Relaxed structures: P42/ncm AuBr(001) on P63/mmc MoSe2(0001)

5 cells of AuBr(001) on 9 of MoSe2(0001), with [110] along [1-100]; the film is strained by +0.7% and −3.1% in the plane and +1.6% along its normal. The learned potential PET-MAD placed the film on the substrate, for up to three pairs of terminations. DFT then relaxed up to 6 Å on each side of the interface, with the rest of the substrate held and the rest of the film rigid, and the same atoms of each slab alone.

The interface (30 Au, 30 Br, 36 Mo and 72 Se atoms), relaxed in r2SCAN+rVV10:
168
Lattice="0 5.733 0 -14.8948 -2.8665 0 0 0 57.6" pbc="T T F"
Se -13.235 -1.911 7.273
Se -14.89 0.955 7.273
Se -11.58 0.955 7.273
Se -8.27 0.955 7.273
Se -4.96 0.955 7.273
Se -1.65 0.955 7.273
Se -9.925 3.822 7.273
Se -6.615 3.822 7.273
Se -3.305 3.822 7.273
Mo -14.892 -0.956 8.927
Mo -11.582 -0.956 8.927
Mo -8.272 -0.956 8.927
Mo -13.237 1.91 8.927
Mo -9.927 1.91 8.927
Mo -6.617 1.91 8.927
Mo -3.307 1.91 8.927
Mo -4.962 4.777 8.927
Mo -1.652 4.777 8.927
Se -13.237 -1.913 10.576
Se -14.892 0.954 10.576
Se -11.582 0.954 10.576
Se -8.273 0.954 10.576
Se -4.963 0.954 10.576
Se -1.653 0.954 10.576
Se -9.928 3.821 10.576
Se -6.617 3.821 10.576
Se -3.308 3.82 10.576
Se -11.585 -0.955 13.861
Se -8.275 -0.956 13.861
Se -4.965 -0.956 13.861
Se -13.24 1.911 13.861
Se -9.93 1.911 13.861
Se -6.62 1.911 13.861
Se -3.31 1.911 13.861
Se 0 1.911 13.861
Se -1.655 4.777 13.861
Mo -13.24 -1.911 15.521
Mo -9.93 -1.911 15.521
Mo -11.585 0.955 15.521
Mo -8.275 0.955 15.521
Mo -4.965 0.955 15.521
Mo -1.655 0.955 15.521
Mo -6.62 3.822 15.521
Mo -3.31 3.822 15.521
Mo 0 3.822 15.521
Se -11.585 -0.955 17.18
Se -8.275 -0.956 17.18
Se -4.965 -0.956 17.18
Se -13.24 1.911 17.18
Se -9.93 1.911 17.18
Se -6.62 1.911 17.18
Se -3.31 1.911 17.18
Se 0 1.911 17.18
Se -1.655 4.777 17.18
Se -13.24 -1.911 20.424
Se -9.93 -1.911 20.424
Se -11.585 0.955 20.424
Se -8.275 0.955 20.424
Se -4.965 0.955 20.424
Se -1.655 0.955 20.424
Se -6.62 3.822 20.424
Se -3.31 3.822 20.424
Se 0 3.822 20.424
Mo -11.585 -0.955 22.083
Mo -8.275 -0.956 22.083
Mo -4.965 -0.956 22.083
Mo -13.24 1.911 22.083
Mo -9.93 1.911 22.083
Mo -6.62 1.911 22.083
Mo -3.31 1.911 22.083
Mo 0 1.911 22.083
Mo -1.655 4.777 22.083
Se -13.24 -1.911 23.743
Se -9.93 -1.911 23.743
Se -11.585 0.955 23.743
Se -8.275 0.955 23.743
Se -4.965 0.955 23.743
Se -1.655 0.955 23.743
Se -6.62 3.822 23.743
Se -3.31 3.822 23.743
Se 0 3.822 23.743
Se -11.582 -0.951 27.012
Se -8.276 -0.952 27.013
Se -4.963 -0.951 27.011
Se -13.238 1.916 27.012
Se -9.927 1.914 27.014
Se -6.618 1.916 27.011
Se -3.305 1.914 27.012
Se 0.001 1.916 27.012
Se -1.654 4.781 27.013
Mo -13.238 -1.904 28.668
Mo -9.929 -1.909 28.672
Mo -14.893 0.96 28.669
Mo -11.583 0.959 28.67
Mo -8.271 0.959 28.67
Mo -4.961 0.961 28.667
Mo -1.651 0.958 28.672
Mo -6.62 3.828 28.668
Mo -3.31 3.825 28.67
Se -14.891 -0.95 30.328
Se -11.584 -0.95 30.328
Se -8.275 -0.954 30.328
Se -4.966 -0.946 30.323
Se -13.238 1.922 30.322
Se -9.926 1.909 30.325
Se -6.614 1.921 30.323
Se -3.306 1.912 30.327
Se -1.655 4.775 30.325
Br -13.207 0.489 33.618
Br -7.253 0.502 33.617
Br -1.291 0.521 33.617
Br -10.231 3.39 33.618
Br -4.268 3.369 33.616
Au -14.703 -2.361 35.614
Au -14.691 0.504 35.617
Au -11.725 0.505 35.617
Au -8.734 0.505 35.615
Au -5.768 0.506 35.613
Au -2.776 0.505 35.612
Au -11.714 3.372 35.615
Au -8.745 3.372 35.613
Au -5.753 3.372 35.613
Au -2.786 3.37 35.615
Br -13.209 -2.368 37.599
Br -10.228 0.511 37.6
Br -4.271 0.504 37.596
Br -7.249 3.37 37.596
Br -1.292 3.376 37.599
Br -13.208 0.505 39.94
Br -7.25 0.505 39.94
Br -1.292 0.505 39.94
Br -10.229 3.372 39.94
Br -4.271 3.372 39.94
Au -13.204 -0.924 41.97
Au -10.226 -0.926 41.967
Au -7.246 -0.924 41.97
Au -13.205 1.941 41.967
Au -10.225 1.943 41.97
Au -7.247 1.941 41.967
Au -4.267 1.943 41.97
Au -1.289 1.941 41.967
Au -4.268 4.808 41.967
Au -1.288 4.809 41.97
Br -13.208 -2.36 43.995
Br -10.229 0.506 43.995
Br -4.271 0.506 43.995
Br -7.25 3.373 43.995
Br -1.292 3.373 43.995
Br -13.203 0.506 46.345
Br -7.245 0.506 46.345
Br -1.287 0.506 46.345
Br -10.224 3.372 46.345
Br -4.266 3.372 46.345
Au -14.693 -2.361 48.33
Au -14.698 0.503 48.329
Au -11.714 0.505 48.33
Au -8.741 0.503 48.329
Au -5.757 0.505 48.33
Au -2.783 0.503 48.329
Au -11.72 3.369 48.329
Au -8.736 3.372 48.33
Au -5.762 3.369 48.329
Au -2.777 3.372 48.33
Br -13.206 -2.355 50.326
Br -10.227 0.511 50.326
Br -4.269 0.511 50.326
Br -7.248 3.378 50.326
Br -1.29 3.378 50.326

The strained slab of P42/ncm AuBr(001) alone (30 Au and 30 Br atoms), relaxed in r2SCAN+rVV10:
60
Lattice="0 5.733 0 -14.8948 -2.8665 0 0 0 30.24" pbc="T T F"
Br -13.206 0.508 6.769
Br -7.248 0.508 6.77
Br -1.29 0.511 6.77
Br -10.228 3.373 6.771
Br -4.269 3.376 6.77
Au -14.698 -2.363 8.766
Au -14.692 0.503 8.765
Au -11.719 0.502 8.766
Au -8.734 0.502 8.766
Au -5.761 0.504 8.766
Au -2.776 0.503 8.766
Au -11.715 3.367 8.766
Au -8.74 3.369 8.766
Au -5.755 3.37 8.766
Au -2.781 3.37 8.766
Br -13.204 -2.361 10.752
Br -10.226 0.503 10.751
Br -4.268 0.504 10.752
Br -7.247 3.369 10.751
Br -1.289 3.37 10.751
Br -13.21 0.503 13.084
Br -7.252 0.503 13.084
Br -1.294 0.503 13.084
Br -10.231 3.37 13.084
Br -4.273 3.37 13.084
Au -13.205 -0.925 15.114
Au -10.227 -0.927 15.112
Au -7.247 -0.925 15.114
Au -13.206 1.939 15.112
Au -10.226 1.941 15.114
Au -7.248 1.939 15.112
Au -4.268 1.941 15.114
Au -1.29 1.939 15.112
Au -4.269 4.806 15.112
Au -1.289 4.808 15.114
Br -13.209 -2.362 17.14
Br -10.23 0.505 17.14
Br -4.272 0.505 17.14
Br -7.251 3.371 17.14
Br -1.294 3.371 17.14
Br -13.204 0.504 19.489
Br -7.246 0.504 19.489
Br -1.288 0.504 19.489
Br -10.225 3.371 19.489
Br -4.267 3.371 19.489
Au -14.695 -2.363 21.475
Au -14.7 0.501 21.474
Au -11.716 0.504 21.475
Au -8.742 0.501 21.474
Au -5.758 0.504 21.475
Au -2.784 0.501 21.474
Au -11.721 3.367 21.474
Au -8.737 3.37 21.475
Au -5.763 3.367 21.474
Au -2.779 3.37 21.475
Br -13.208 -2.357 23.471
Br -10.229 0.509 23.471
Br -4.271 0.509 23.471
Br -7.25 3.376 23.471
Br -1.292 3.376 23.471
